Relaxed structures from a DFT study of an adlayer of CHC on N/Ti-terminated TiN(100)

They can include metastable forms and reference structures, such as a clean host or a free molecule. Learned potentials proposed many of the starting structures, and made any amorphous part.

A slab (C2HN48Ti48), relaxed in rev-vdW-DF2 with the first 48 atoms held:
99
Lattice="10.7848 0 0 -4.148 9.9552 0 0 0 25" pbc="T T F"
N 0.01 0 6
Ti 2.084 0.415 6
N 4.158 0.83 6
Ti 6.232 1.244 6
N 8.306 1.659 6
Ti -0.405 2.074 6
N 1.669 2.489 6
Ti 3.743 2.904 6
N 5.817 3.318 6
Ti 7.891 3.733 6
N -0.82 4.148 6
Ti 1.254 4.563 6
N 3.328 4.978 6
Ti 5.402 5.392 6
N 7.476 5.807 6
Ti -1.234 6.222 6
N 0.84 6.637 6
Ti 2.914 7.052 6
N 4.988 7.466 6
Ti 7.062 7.881 6
N -1.649 8.296 6
Ti 0.425 8.711 6
N 2.499 9.126 6
Ti 4.573 9.54 6
Ti 0.01 0 8.115
N 2.084 0.415 8.115
Ti 4.158 0.83 8.115
N 6.232 1.244 8.115
Ti 8.306 1.659 8.115
N -0.405 2.074 8.115
Ti 1.669 2.489 8.115
N 3.743 2.904 8.115
Ti 5.817 3.318 8.115
N 7.891 3.733 8.115
Ti -0.82 4.148 8.115
N 1.254 4.563 8.115
Ti 3.328 4.978 8.115
N 5.402 5.392 8.115
Ti 7.476 5.807 8.115
N -1.234 6.222 8.115
Ti 0.84 6.637 8.115
N 2.914 7.052 8.115
Ti 4.988 7.466 8.115
N 7.062 7.881 8.115
Ti -1.649 8.296 8.115
N 0.425 8.711 8.115
Ti 2.499 9.126 8.115
N 4.573 9.54 8.115
N 0.009 0.001 10.243
Ti 2.081 0.413 10.225
N 4.159 0.831 10.248
Ti 6.229 1.278 10.226
N 8.303 1.662 10.248
Ti -0.412 2.071 10.222
N 1.675 2.491 10.243
Ti 3.776 2.913 10.226
N 5.818 3.319 10.247
Ti 7.86 3.724 10.226
N -0.824 4.147 10.243
Ti 1.263 4.567 10.222
N 3.332 4.976 10.248
Ti 5.407 5.36 10.226
N 7.476 5.807 10.248
Ti -1.23 6.224 10.225
N 0.842 6.636 10.243
Ti 2.914 7.043 10.222
N 4.989 7.461 10.243
Ti 7.063 7.885 10.225
N -1.649 8.296 10.245
Ti 0.425 8.707 10.225
N 2.499 9.131 10.243
Ti 4.574 9.549 10.222
Ti 0.007 0.003 12.238
Ti 4.163 0.836 12.245
Ti 8.3 1.664 12.247
Ti 1.667 2.489 12.232
Ti -0.816 4.149 12.233
Ti 3.337 4.973 12.247
Ti 7.473 5.802 12.245
Ti 0.845 6.634 12.238
Ti 4.988 7.469 12.233
Ti -1.648 8.296 12.239
Ti 2.5 9.123 12.232
N 2.084 0.417 12.386
N 6.235 1.228 12.354
N -0.405 2.077 12.383
N 3.729 2.899 12.354
N 7.907 3.738 12.354
N 1.256 4.56 12.383
N 5.402 5.409 12.354
N -1.233 6.221 12.386
N 2.917 7.051 12.383
N 7.061 7.881 12.386
N 0.427 8.711 12.386
N 4.571 9.541 12.383
Ti 5.821 3.318 12.457
C 5.823 3.319 14.572
C 5.824 3.318 15.802
H 5.822 3.316 16.874

A slab (C2HN48Ti48), relaxed in rev-vdW-DF2 with the first 48 atoms held:
99
Lattice="10.7848 0 0 -4.148 9.9552 0 0 0 25" pbc="T T F"
N 0.01 0 6
Ti 2.084 0.415 6
N 4.158 0.83 6
Ti 6.232 1.244 6
N 8.306 1.659 6
Ti -0.405 2.074 6
N 1.669 2.489 6
Ti 3.743 2.904 6
N 5.817 3.318 6
Ti 7.891 3.733 6
N -0.82 4.148 6
Ti 1.254 4.563 6
N 3.328 4.978 6
Ti 5.402 5.392 6
N 7.476 5.807 6
Ti -1.234 6.222 6
N 0.84 6.637 6
Ti 2.914 7.052 6
N 4.988 7.466 6
Ti 7.062 7.881 6
N -1.649 8.296 6
Ti 0.425 8.711 6
N 2.499 9.126 6
Ti 4.573 9.54 6
Ti 0.01 0 8.115
N 2.084 0.415 8.115
Ti 4.158 0.83 8.115
N 6.232 1.244 8.115
Ti 8.306 1.659 8.115
N -0.405 2.074 8.115
Ti 1.669 2.489 8.115
N 3.743 2.904 8.115
Ti 5.817 3.318 8.115
N 7.891 3.733 8.115
Ti -0.82 4.148 8.115
N 1.254 4.563 8.115
Ti 3.328 4.978 8.115
N 5.402 5.392 8.115
Ti 7.476 5.807 8.115
N -1.234 6.222 8.115
Ti 0.84 6.637 8.115
N 2.914 7.052 8.115
Ti 4.988 7.466 8.115
N 7.062 7.881 8.115
Ti -1.649 8.296 8.115
N 0.425 8.711 8.115
Ti 2.499 9.126 8.115
N 4.573 9.54 8.115
Ti 2.06 0.408 10.233
N 4.151 0.828 10.242
Ti 6.23 1.246 10.221
N 8.306 1.657 10.242
Ti -0.401 2.05 10.233
Ti 3.743 2.905 10.226
N 5.816 3.325 10.242
Ti 7.891 3.731 10.213
N -0.818 4.141 10.242
Ti 1.256 4.563 10.226
Ti 5.4 5.415 10.237
N 7.477 5.809 10.241
Ti -1.232 6.221 10.222
N 0.847 6.638 10.242
Ti 2.936 7.058 10.237
Ti 7.044 7.899 10.219
N -1.651 8.295 10.242
Ti 0.423 8.71 10.213
N 2.501 9.127 10.241
Ti 4.596 9.531 10.22
N 0.01 -0.001 10.265
N 1.668 2.487 10.253
N 3.331 4.981 10.253
N 4.989 7.468 10.266
Ti 4.158 0.829 12.234
Ti 8.302 1.662 12.233
Ti 1.662 2.478 12.25
Ti 5.818 3.32 12.235
Ti -0.82 4.148 12.234
Ti 3.336 4.989 12.249
Ti 7.478 5.801 12.231
Ti 0.841 6.638 12.235
Ti -1.645 8.294 12.233
Ti 2.492 9.125 12.231
N 7.113 7.842 12.266
N 4.517 9.573 12.266
N 2.085 0.408 12.396
N 6.223 1.25 12.383
N -0.411 2.072 12.396
N 3.742 2.905 12.388
N 7.892 3.732 12.378
N 1.257 4.562 12.388
N 5.412 5.393 12.397
N -1.226 6.215 12.383
N 2.911 7.061 12.397
Ti 5.017 7.511 12.38
N 0.423 8.711 12.378
Ti 6.624 9.921 12.418
C 5.973 8.943 14.291
C 5.356 8.018 14.858
H 4.921 7.364 15.592

A slab (C8H4N48Ti48), relaxed in rev-vdW-DF2 with the first 48 atoms held:
108
Lattice="10.7848 0 0 -4.148 9.9552 0 0 0 25" pbc="T T F"
N 0.01 0 6
Ti 2.084 0.415 6
N 4.158 0.83 6
Ti 6.232 1.244 6
N 8.306 1.659 6
Ti -0.405 2.074 6
N 1.669 2.489 6
Ti 3.743 2.904 6
N 5.817 3.318 6
Ti 7.891 3.733 6
N -0.82 4.148 6
Ti 1.254 4.563 6
N 3.328 4.978 6
Ti 5.402 5.392 6
N 7.476 5.807 6
Ti -1.234 6.222 6
N 0.84 6.637 6
Ti 2.914 7.052 6
N 4.988 7.466 6
Ti 7.062 7.881 6
N -1.649 8.296 6
Ti 0.425 8.711 6
N 2.499 9.126 6
Ti 4.573 9.54 6
Ti 0.01 0 8.115
N 2.084 0.415 8.115
Ti 4.158 0.83 8.115
N 6.232 1.244 8.115
Ti 8.306 1.659 8.115
N -0.405 2.074 8.115
Ti 1.669 2.489 8.115
N 3.743 2.904 8.115
Ti 5.817 3.318 8.115
N 7.891 3.733 8.115
Ti -0.82 4.148 8.115
N 1.254 4.563 8.115
Ti 3.328 4.978 8.115
N 5.402 5.392 8.115
Ti 7.476 5.807 8.115
N -1.234 6.222 8.115
Ti 0.84 6.637 8.115
N 2.914 7.052 8.115
Ti 4.988 7.466 8.115
N 7.062 7.881 8.115
Ti -1.649 8.296 8.115
N 0.425 8.711 8.115
Ti 2.499 9.126 8.115
N 4.573 9.54 8.115
Ti 2.074 0.441 10.222
N 4.162 0.827 10.249
Ti 6.26 1.245 10.222
N 8.312 1.655 10.246
Ti -0.405 2.074 10.233
N 1.663 2.493 10.246
Ti 3.715 2.903 10.222
N 5.813 3.321 10.249
Ti 7.902 3.707 10.222
Ti 1.254 4.563 10.233
Ti 5.392 5.418 10.222
N 7.481 5.804 10.249
Ti -1.206 6.223 10.222
N 0.846 6.633 10.246
Ti 2.914 7.052 10.233
N 4.982 7.47 10.246
Ti 7.034 7.881 10.222
N -1.653 8.299 10.249
Ti 0.435 8.685 10.222
Ti 4.573 9.54 10.233
N 0.008 0.001 10.258
N -0.818 4.147 10.258
N 3.327 4.979 10.258
N 2.501 9.124 10.258
Ti 4.152 0.834 12.236
Ti 5.824 3.314 12.236
Ti 7.47 5.812 12.236
Ti -1.642 8.292 12.236
Ti 0.007 0.002 12.263
N 2.088 0.4 12.34
N 6.217 1.242 12.34
N -0.404 2.074 12.332
N 3.759 2.906 12.34
N 7.888 3.748 12.34
Ti -0.816 4.146 12.263
N 1.255 4.563 12.332
Ti 3.325 4.98 12.263
N 5.406 5.378 12.34
N -1.249 6.22 12.34
N 2.914 7.052 12.332
N 7.077 7.883 12.34
N 0.421 8.726 12.34
Ti 2.502 9.124 12.263
N 4.573 9.541 12.332
Ti 8.299 1.664 12.477
Ti 1.677 2.484 12.477
Ti 0.833 6.642 12.477
Ti 4.995 7.462 12.477
C 8.264 1.688 14.553
C 1.715 2.461 14.553
C 0.799 6.665 14.553
C 5.034 7.44 14.553
C 8.236 1.708 15.781
C 1.748 2.443 15.78
C 0.772 6.684 15.781
C 5.069 7.423 15.78
H 8.223 1.717 16.853
H 1.765 2.435 16.852
H 0.761 6.693 16.853
H 5.087 7.416 16.852

A slab (C8H4N48Ti48), relaxed in rev-vdW-DF2 with the first 48 atoms held:
108
Lattice="10.7848 0 0 -4.148 9.9552 0 0 0 25" pbc="T T F"
N 0.01 0 6
Ti 2.084 0.415 6
N 4.158 0.83 6
Ti 6.232 1.244 6
N 8.306 1.659 6
Ti -0.405 2.074 6
N 1.669 2.489 6
Ti 3.743 2.904 6
N 5.817 3.318 6
Ti 7.891 3.733 6
N -0.82 4.148 6
Ti 1.254 4.563 6
N 3.328 4.978 6
Ti 5.402 5.392 6
N 7.476 5.807 6
Ti -1.234 6.222 6
N 0.84 6.637 6
Ti 2.914 7.052 6
N 4.988 7.466 6
Ti 7.062 7.881 6
N -1.649 8.296 6
Ti 0.425 8.711 6
N 2.499 9.126 6
Ti 4.573 9.54 6
Ti 0.01 0 8.115
N 2.084 0.415 8.115
Ti 4.158 0.83 8.115
N 6.232 1.244 8.115
Ti 8.306 1.659 8.115
N -0.405 2.074 8.115
Ti 1.669 2.489 8.115
N 3.743 2.904 8.115
Ti 5.817 3.318 8.115
N 7.891 3.733 8.115
Ti -0.82 4.148 8.115
N 1.254 4.563 8.115
Ti 3.328 4.978 8.115
N 5.402 5.392 8.115
Ti 7.476 5.807 8.115
N -1.234 6.222 8.115
Ti 0.84 6.637 8.115
N 2.914 7.052 8.115
Ti 4.988 7.466 8.115
N 7.062 7.881 8.115
Ti -1.649 8.296 8.115
N 0.425 8.711 8.115
Ti 2.499 9.126 8.115
N 4.573 9.54 8.115
Ti 2.074 0.412 10.234
Ti 6.263 1.252 10.213
N 8.315 1.652 10.246
Ti -0.403 2.064 10.234
Ti 3.715 2.924 10.237
N 5.815 3.318 10.247
Ti 7.904 3.695 10.221
Ti 1.284 4.545 10.237
Ti 5.387 5.403 10.217
N 7.478 5.802 10.248
Ti -1.239 6.254 10.213
N 0.84 6.634 10.246
Ti 2.929 7.041 10.217
Ti 7.071 7.893 10.237
N -1.659 8.302 10.246
Ti 0.385 8.708 10.221
N 2.494 9.126 10.248
Ti 4.58 9.553 10.237
N 4.158 0.839 10.255
N 1.668 2.488 10.253
N -0.811 4.151 10.255
N 3.33 4.979 10.268
N 4.99 7.471 10.268
N -4.139 9.954 10.269
Ti 4.147 0.83 12.248
Ti 5.829 3.311 12.237
Ti -0.815 4.138 12.248
Ti 7.486 5.811 12.235
Ti 0.828 6.644 12.237
Ti 2.499 9.136 12.235
N 2.085 0.416 12.328
N 6.218 1.241 12.332
N -0.404 2.075 12.328
N 7.9 3.743 12.343
N 5.459 5.355 12.254
N -1.232 6.208 12.332
N 2.858 7.089 12.253
N 0.431 8.723 12.343
Ti -4.141 9.951 12.28
N 3.765 2.913 12.368
N 1.254 4.586 12.368
Ti 3.355 5.017 12.382
Ti 4.964 7.431 12.425
N 7.042 7.87 12.363
N 4.569 9.518 12.363
Ti 8.303 1.662 12.475
Ti 1.684 2.511 12.486
Ti -1.645 8.294 12.475
C 4.29 6.421 14.267
C 8.255 1.663 14.554
C 1.635 2.437 14.566
C -1.625 8.251 14.554
C 3.667 5.488 14.808
H 3.181 4.761 15.441
C 8.212 1.66 15.782
C 1.568 2.337 15.789
C -1.612 8.21 15.782
H 8.185 1.654 16.854
H 1.497 2.23 16.853
H -1.607 8.184 16.854

A slab (C8H4N48Ti48), relaxed in rev-vdW-DF2 with the first 48 atoms held:
108
Lattice="10.7848 0 0 -4.148 9.9552 0 0 0 25" pbc="T T F"
N 0.01 0 6
Ti 2.084 0.415 6
N 4.158 0.83 6
Ti 6.232 1.244 6
N 8.306 1.659 6
Ti -0.405 2.074 6
N 1.669 2.489 6
Ti 3.743 2.904 6
N 5.817 3.318 6
Ti 7.891 3.733 6
N -0.82 4.148 6
Ti 1.254 4.563 6
N 3.328 4.978 6
Ti 5.402 5.392 6
N 7.476 5.807 6
Ti -1.234 6.222 6
N 0.84 6.637 6
Ti 2.914 7.052 6
N 4.988 7.466 6
Ti 7.062 7.881 6
N -1.649 8.296 6
Ti 0.425 8.711 6
N 2.499 9.126 6
Ti 4.573 9.54 6
Ti 0.01 0 8.115
N 2.084 0.415 8.115
Ti 4.158 0.83 8.115
N 6.232 1.244 8.115
Ti 8.306 1.659 8.115
N -0.405 2.074 8.115
Ti 1.669 2.489 8.115
N 3.743 2.904 8.115
Ti 5.817 3.318 8.115
N 7.891 3.733 8.115
Ti -0.82 4.148 8.115
N 1.254 4.563 8.115
Ti 3.328 4.978 8.115
N 5.402 5.392 8.115
Ti 7.476 5.807 8.115
N -1.234 6.222 8.115
Ti 0.84 6.637 8.115
N 2.914 7.052 8.115
Ti 4.988 7.466 8.115
N 7.062 7.881 8.115
Ti -1.649 8.296 8.115
N 0.425 8.711 8.115
Ti 2.499 9.126 8.115
N 4.573 9.54 8.115
Ti 2.096 0.387 10.221
Ti 6.237 1.216 10.224
Ti -0.409 2.102 10.224
Ti 3.731 2.932 10.221
Ti 7.919 3.74 10.224
N -0.816 4.154 10.246
Ti 1.254 4.569 10.231
N 3.322 4.982 10.245
Ti 5.372 5.393 10.221
Ti -1.229 6.224 10.231
Ti 2.908 7.049 10.231
Ti 7.093 7.88 10.221
N -1.643 8.292 10.245
Ti 0.425 8.705 10.231
N 2.495 9.12 10.246
Ti 4.545 9.534 10.224
N 0.007 0.002 10.251
N 4.159 0.833 10.254
N 8.306 1.659 10.251
N 1.668 2.485 10.254
N 5.82 3.316 10.251
N 7.473 5.805 10.254
N 0.84 6.637 10.265
N 4.991 7.469 10.254
Ti 4.159 0.821 12.25
Ti 1.668 2.498 12.249
Ti 5.809 3.324 12.237
Ti 7.485 5.81 12.249
Ti 4.979 7.464 12.25
Ti -4.13 9.95 12.237
N 2.081 0.429 12.34
N 6.229 1.26 12.343
Ti 8.306 1.659 12.252
N -0.401 2.059 12.343
N 3.746 2.89 12.34
N 7.876 3.731 12.343
N 1.254 4.562 12.329
N 5.416 5.395 12.34
N -1.235 6.221 12.329
Ti 0.84 6.637 12.274
N 2.914 7.053 12.329
N 7.048 7.878 12.34
N 0.425 8.712 12.329
N 4.588 9.543 12.343
Ti -0.825 4.141 12.477
Ti 3.334 4.974 12.477
Ti -1.654 8.3 12.477
Ti 2.504 9.133 12.477
C -0.843 4.115 14.552
C 3.362 4.96 14.552
C -1.677 8.323 14.552
C 2.521 9.16 14.553
C -0.853 4.103 15.781
C 3.378 4.957 15.78
C -1.686 8.34 15.78
C 2.527 9.173 15.781
H -0.854 4.104 16.853
H 3.379 4.961 16.853
H -1.682 8.347 16.853
H 2.526 9.173 16.853

A slab (C8H4N48Ti48), relaxed in rev-vdW-DF2 with the first 48 atoms held:
108
Lattice="10.7848 0 0 -4.148 9.9552 0 0 0 25" pbc="T T F"
N 0.01 0 6
Ti 2.084 0.415 6
N 4.158 0.83 6
Ti 6.232 1.244 6
N 8.306 1.659 6
Ti -0.405 2.074 6
N 1.669 2.489 6
Ti 3.743 2.904 6
N 5.817 3.318 6
Ti 7.891 3.733 6
N -0.82 4.148 6
Ti 1.254 4.563 6
N 3.328 4.978 6
Ti 5.402 5.392 6
N 7.476 5.807 6
Ti -1.234 6.222 6
N 0.84 6.637 6
Ti 2.914 7.052 6
N 4.988 7.466 6
Ti 7.062 7.881 6
N -1.649 8.296 6
Ti 0.425 8.711 6
N 2.499 9.126 6
Ti 4.573 9.54 6
Ti 0.01 0 8.115
N 2.084 0.415 8.115
Ti 4.158 0.83 8.115
N 6.232 1.244 8.115
Ti 8.306 1.659 8.115
N -0.405 2.074 8.115
Ti 1.669 2.489 8.115
N 3.743 2.904 8.115
Ti 5.817 3.318 8.115
N 7.891 3.733 8.115
Ti -0.82 4.148 8.115
N 1.254 4.563 8.115
Ti 3.328 4.978 8.115
N 5.402 5.392 8.115
Ti 7.476 5.807 8.115
N -1.234 6.222 8.115
Ti 0.84 6.637 8.115
N 2.914 7.052 8.115
Ti 4.988 7.466 8.115
N 7.062 7.881 8.115
Ti -1.649 8.296 8.115
N 0.425 8.711 8.115
Ti 2.499 9.126 8.115
N 4.573 9.54 8.115
Ti 2.071 0.454 10.223
N 4.161 0.831 10.249
Ti 6.261 1.222 10.233
Ti -0.406 2.085 10.233
N 1.66 2.495 10.245
Ti 3.713 2.894 10.213
Ti 7.902 3.737 10.232
Ti 1.249 4.548 10.238
N 3.335 4.979 10.246
Ti 5.443 5.396 10.223
N 7.486 5.802 10.245
Ti -1.246 6.211 10.238
Ti 2.905 7.072 10.217
N 4.988 7.47 10.249
Ti 7.064 7.849 10.213
N -1.651 8.302 10.246
Ti 0.447 8.71 10.217
Ti 4.541 9.558 10.233
N 8.307 1.661 10.251
N 5.818 3.31 10.255
N -0.818 4.151 10.268
N 0.836 6.632 10.265
N 2.498 9.125 10.274
N -4.146 9.952 10.255
Ti 0.009 0.012 12.247
Ti 4.145 0.836 12.24
Ti 5.829 3.322 12.247
Ti 3.328 4.967 12.233
Ti 4.999 7.457 12.24
Ti -1.659 8.291 12.233
N 2.075 0.406 12.348
N -0.405 2.074 12.326
N 3.76 2.905 12.332
N 7.891 3.733 12.326
Ti -0.817 4.152 12.277
N 5.398 5.381 12.348
N 2.966 7.009 12.255
N 7.057 7.897 12.332
N 0.366 8.743 12.255
N 6.214 1.234 12.366
N 1.261 4.584 12.359
N -1.217 6.237 12.358
Ti 0.863 6.671 12.374
Ti 2.471 9.085 12.435
N 4.57 9.519 12.366
Ti 8.292 1.639 12.491
Ti 1.672 2.493 12.472
Ti 7.479 5.812 12.472
C 1.794 8.069 14.268
C 8.339 1.705 14.559
C 1.708 2.527 14.555
C 7.498 5.856 14.555
C 1.175 7.139 14.821
H 0.717 6.453 15.514
C 8.384 1.767 15.785
C 1.745 2.561 15.783
C 7.517 5.9 15.783
H 8.422 1.82 16.856
H 1.771 2.578 16.855
H 7.525 5.927 16.855

A slab (C12H6N48Ti48), relaxed in rev-vdW-DF2 with the first 48 atoms held:
114
Lattice="10.7848 0 0 -4.148 9.9552 0 0 0 25" pbc="T T F"
N 0.01 0 6
Ti 2.084 0.415 6
N 4.158 0.83 6
Ti 6.232 1.244 6
N 8.306 1.659 6
Ti -0.405 2.074 6
N 1.669 2.489 6
Ti 3.743 2.904 6
N 5.817 3.318 6
Ti 7.891 3.733 6
N -0.82 4.148 6
Ti 1.254 4.563 6
N 3.328 4.978 6
Ti 5.402 5.392 6
N 7.476 5.807 6
Ti -1.234 6.222 6
N 0.84 6.637 6
Ti 2.914 7.052 6
N 4.988 7.466 6
Ti 7.062 7.881 6
N -1.649 8.296 6
Ti 0.425 8.711 6
N 2.499 9.126 6
Ti 4.573 9.54 6
Ti 0.01 0 8.115
N 2.084 0.415 8.115
Ti 4.158 0.83 8.115
N 6.232 1.244 8.115
Ti 8.306 1.659 8.115
N -0.405 2.074 8.115
Ti 1.669 2.489 8.115
N 3.743 2.904 8.115
Ti 5.817 3.318 8.115
N 7.891 3.733 8.115
Ti -0.82 4.148 8.115
N 1.254 4.563 8.115
Ti 3.328 4.978 8.115
N 5.402 5.392 8.115
Ti 7.476 5.807 8.115
N -1.234 6.222 8.115
Ti 0.84 6.637 8.115
N 2.914 7.052 8.115
Ti 4.988 7.466 8.115
N 7.062 7.881 8.115
Ti -1.649 8.296 8.115
N 0.425 8.711 8.115
Ti 2.499 9.126 8.115
N 4.573 9.54 8.115
N 0.012 0.006 10.246
Ti 2.077 0.425 10.216
N 4.167 0.827 10.249
Ti -0.431 2.075 10.231
Ti 3.812 2.875 10.233
N 5.824 3.315 10.215
Ti 7.866 3.721 10.244
N -0.833 4.143 10.246
Ti 1.221 4.543 10.206
N 3.319 4.966 10.238
Ti 5.416 5.376 10.228
Ti -1.251 6.194 10.208
N 0.835 6.643 10.243
Ti 2.959 7.077 10.217
Ti 7.004 7.894 10.24
Ti 0.449 8.75 10.236
Ti 4.581 9.546 10.244
Ti 6.238 1.264 10.253
N 8.305 1.661 10.268
N 1.672 2.487 10.256
N 7.472 5.81 10.273
N 4.983 7.469 10.283
N -1.653 8.297 10.258
N 2.505 9.131 10.274
Ti 1.654 2.469 12.249
Ti 3.254 4.934 12.21
Ti 0.811 6.638 12.229
N 2.881 6.984 12.244
Ti -1.641 8.321 12.242
N 2.106 0.424 12.311
N 6.24 1.198 12.29
N 3.741 2.941 12.299
N 7.882 3.762 12.28
N 1.266 4.555 12.33
N 5.374 5.342 12.264
Ti 7.521 5.803 12.313
N -1.256 6.245 12.335
N 7.061 7.884 12.316
N 4.604 9.59 12.284
Ti 4.173 0.84 12.399
Ti 8.314 1.685 12.406
N -0.399 2.086 12.353
N 0.426 8.695 12.393
Ti 2.514 9.087 12.389
Ti -0.778 4.168 12.46
Ti -4.133 9.953 12.451
Ti 4.928 7.481 12.626
Ti 5.937 3.183 13.072
C 5.526 5.732 13.647
C 3.77 8.217 14.3
C 4.431 1.507 14.396
C 7.376 2.324 14.388
C -0.612 4.415 14.532
C 6.022 4.762 14.476
C -3.852 9.831 14.528
C 2.813 8.817 14.821
C 8.357 1.731 14.854
H 9.191 1.252 15.343
C 4.754 2.244 15.337
H 2.096 9.326 15.444
H 6.268 4.963 15.521
C -0.41 4.678 15.716
C -3.549 9.717 15.713
H 4.977 2.755 16.255
H -0.254 4.877 16.758
H -3.3 9.622 16.752

A slab (C12H6N48Ti48), relaxed in rev-vdW-DF2 with the first 48 atoms held:
114
Lattice="10.7848 0 0 -4.148 9.9552 0 0 0 25" pbc="T T F"
N 0.01 0 6
Ti 2.084 0.415 6
N 4.158 0.83 6
Ti 6.232 1.244 6
N 8.306 1.659 6
Ti -0.405 2.074 6
N 1.669 2.489 6
Ti 3.743 2.904 6
N 5.817 3.318 6
Ti 7.891 3.733 6
N -0.82 4.148 6
Ti 1.254 4.563 6
N 3.328 4.978 6
Ti 5.402 5.392 6
N 7.476 5.807 6
Ti -1.234 6.222 6
N 0.84 6.637 6
Ti 2.914 7.052 6
N 4.988 7.466 6
Ti 7.062 7.881 6
N -1.649 8.296 6
Ti 0.425 8.711 6
N 2.499 9.126 6
Ti 4.573 9.54 6
Ti 0.01 0 8.115
N 2.084 0.415 8.115
Ti 4.158 0.83 8.115
N 6.232 1.244 8.115
Ti 8.306 1.659 8.115
N -0.405 2.074 8.115
Ti 1.669 2.489 8.115
N 3.743 2.904 8.115
Ti 5.817 3.318 8.115
N 7.891 3.733 8.115
Ti -0.82 4.148 8.115
N 1.254 4.563 8.115
Ti 3.328 4.978 8.115
N 5.402 5.392 8.115
Ti 7.476 5.807 8.115
N -1.234 6.222 8.115
Ti 0.84 6.637 8.115
N 2.914 7.052 8.115
Ti 4.988 7.466 8.115
N 7.062 7.881 8.115
Ti -1.649 8.296 8.115
N 0.425 8.711 8.115
Ti 2.499 9.126 8.115
N 4.573 9.54 8.115
Ti 2.087 0.379 10.231
Ti 6.245 1.267 10.241
Ti -0.427 2.025 10.22
Ti 3.807 2.901 10.223
N 5.815 3.316 10.22
Ti 7.825 3.7 10.224
N -0.826 4.142 10.242
Ti 1.261 4.591 10.22
Ti 5.383 5.379 10.23
N 7.473 5.816 10.249
Ti -1.232 6.265 10.201
Ti 2.929 7.059 10.236
Ti 7.032 7.923 10.25
Ti 0.434 8.718 10.242
Ti 4.591 9.549 10.248
N 0.015 0.002 10.254
N 4.161 0.829 10.258
N 8.305 1.66 10.263
N 1.671 2.485 10.253
N 3.321 4.972 10.261
N 0.839 6.644 10.257
N 4.986 7.472 10.278
N -1.65 8.3 10.279
N 2.507 9.128 10.269
Ti 1.651 2.476 12.231
Ti -0.799 4.144 12.216
Ti 7.531 5.812 12.228
N -1.271 6.167 12.247
N 2.108 0.421 12.336
N 6.252 1.192 12.272
N 3.716 2.926 12.269
N 7.883 3.784 12.28
Ti 3.269 4.944 12.293
N 5.415 5.349 12.252
N 2.871 7.004 12.258
N 0.474 8.753 12.291
N 4.608 9.598 12.276
Ti 4.173 0.843 12.378
Ti 8.291 1.704 12.395
N -0.406 2.097 12.35
N 1.242 4.55 12.4
Ti 0.787 6.653 12.362
N 7.06 7.868 12.357
Ti -1.605 8.288 12.438
Ti 2.527 9.094 12.382
Ti 0.023 0.001 12.464
Ti 4.922 7.475 12.627
Ti 5.794 3.155 13.059
C 5.187 5.649 13.65
C -0.655 7.547 14.272
C 3.805 8.258 14.297
C 4.724 1.825 14.388
C 7.302 2.432 14.411
C 5.253 4.582 14.507
C -3.91 9.925 14.557
C 0.248 6.911 14.846
C 2.867 8.883 14.821
C 4 0.934 14.857
C 8.304 1.848 14.851
H 9.125 1.341 15.335
H 3.369 0.228 15.368
H 2.155 9.405 15.437
H 5.068 4.681 15.577
H 0.928 6.464 15.551
C -3.703 9.869 15.768
H -3.545 9.799 16.827

A slab (C12H6N48Ti48), relaxed in rev-vdW-DF2 with the first 48 atoms held:
114
Lattice="10.7848 0 0 -4.148 9.9552 0 0 0 25" pbc="T T F"
N 0.01 0 6
Ti 2.084 0.415 6
N 4.158 0.83 6
Ti 6.232 1.244 6
N 8.306 1.659 6
Ti -0.405 2.074 6
N 1.669 2.489 6
Ti 3.743 2.904 6
N 5.817 3.318 6
Ti 7.891 3.733 6
N -0.82 4.148 6
Ti 1.254 4.563 6
N 3.328 4.978 6
Ti 5.402 5.392 6
N 7.476 5.807 6
Ti -1.234 6.222 6
N 0.84 6.637 6
Ti 2.914 7.052 6
N 4.988 7.466 6
Ti 7.062 7.881 6
N -1.649 8.296 6
Ti 0.425 8.711 6
N 2.499 9.126 6
Ti 4.573 9.54 6
Ti 0.01 0 8.115
N 2.084 0.415 8.115
Ti 4.158 0.83 8.115
N 6.232 1.244 8.115
Ti 8.306 1.659 8.115
N -0.405 2.074 8.115
Ti 1.669 2.489 8.115
N 3.743 2.904 8.115
Ti 5.817 3.318 8.115
N 7.891 3.733 8.115
Ti -0.82 4.148 8.115
N 1.254 4.563 8.115
Ti 3.328 4.978 8.115
N 5.402 5.392 8.115
Ti 7.476 5.807 8.115
N -1.234 6.222 8.115
Ti 0.84 6.637 8.115
N 2.914 7.052 8.115
Ti 4.988 7.466 8.115
N 7.062 7.881 8.115
Ti -1.649 8.296 8.115
N 0.425 8.711 8.115
Ti 2.499 9.126 8.115
N 4.573 9.54 8.115
Ti 2.093 0.381 10.229
N 4.166 0.832 10.25
Ti 6.242 1.262 10.247
Ti -0.421 2.024 10.213
Ti 3.814 2.893 10.229
N 5.815 3.317 10.218
Ti 7.825 3.71 10.216
N -0.831 4.141 10.243
Ti 1.249 4.587 10.225
N 3.316 4.973 10.244
Ti 5.389 5.385 10.23
Ti -1.246 6.263 10.207
Ti 2.922 7.071 10.234
Ti 0.433 8.724 10.244
Ti 4.595 9.54 10.24
N 8.308 1.657 10.257
N 1.674 2.484 10.254
N 7.466 5.811 10.264
N 0.832 6.645 10.258
N 4.983 7.469 10.283
Ti 7.036 7.909 10.259
N -1.649 8.299 10.283
N 2.507 9.133 10.273
N -4.127 9.952 10.25
Ti 1.655 2.473 12.235
Ti -0.798 4.142 12.216
Ti 3.235 4.942 12.23
N 2.121 0.422 12.335
N 6.256 1.21 12.295
N -0.395 2.089 12.342
N 3.732 2.947 12.295
N 7.879 3.759 12.256
N 5.362 5.342 12.268
Ti 7.507 5.795 12.296
N -1.288 6.161 12.257
N 2.871 6.999 12.267
N 7.071 7.88 12.343
N 0.474 8.758 12.293
N 4.614 9.594 12.272
Ti 4.18 0.857 12.399
Ti 8.318 1.679 12.377
N 1.228 4.546 12.395
Ti 0.779 6.656 12.363
Ti 2.523 9.097 12.388
Ti -1.607 8.289 12.455
Ti -4.115 9.951 12.459
Ti 4.925 7.488 12.625
Ti 5.959 3.197 13.072
C 5.518 5.745 13.646
C -0.637 7.552 14.271
C 3.802 8.259 14.301
C 4.473 1.536 14.391
C 7.443 2.389 14.384
C 6.045 4.787 14.47
C -3.865 9.902 14.54
C 0.27 6.91 14.834
C 2.863 8.887 14.82
C 8.44 1.825 14.854
H 9.265 1.318 15.332
C 4.825 2.27 15.325
H 2.143 9.407 15.43
H 6.291 4.996 15.513
H 0.952 6.473 15.542
C -3.563 9.837 15.73
H 5.067 2.764 16.246
H -3.298 9.761 16.767
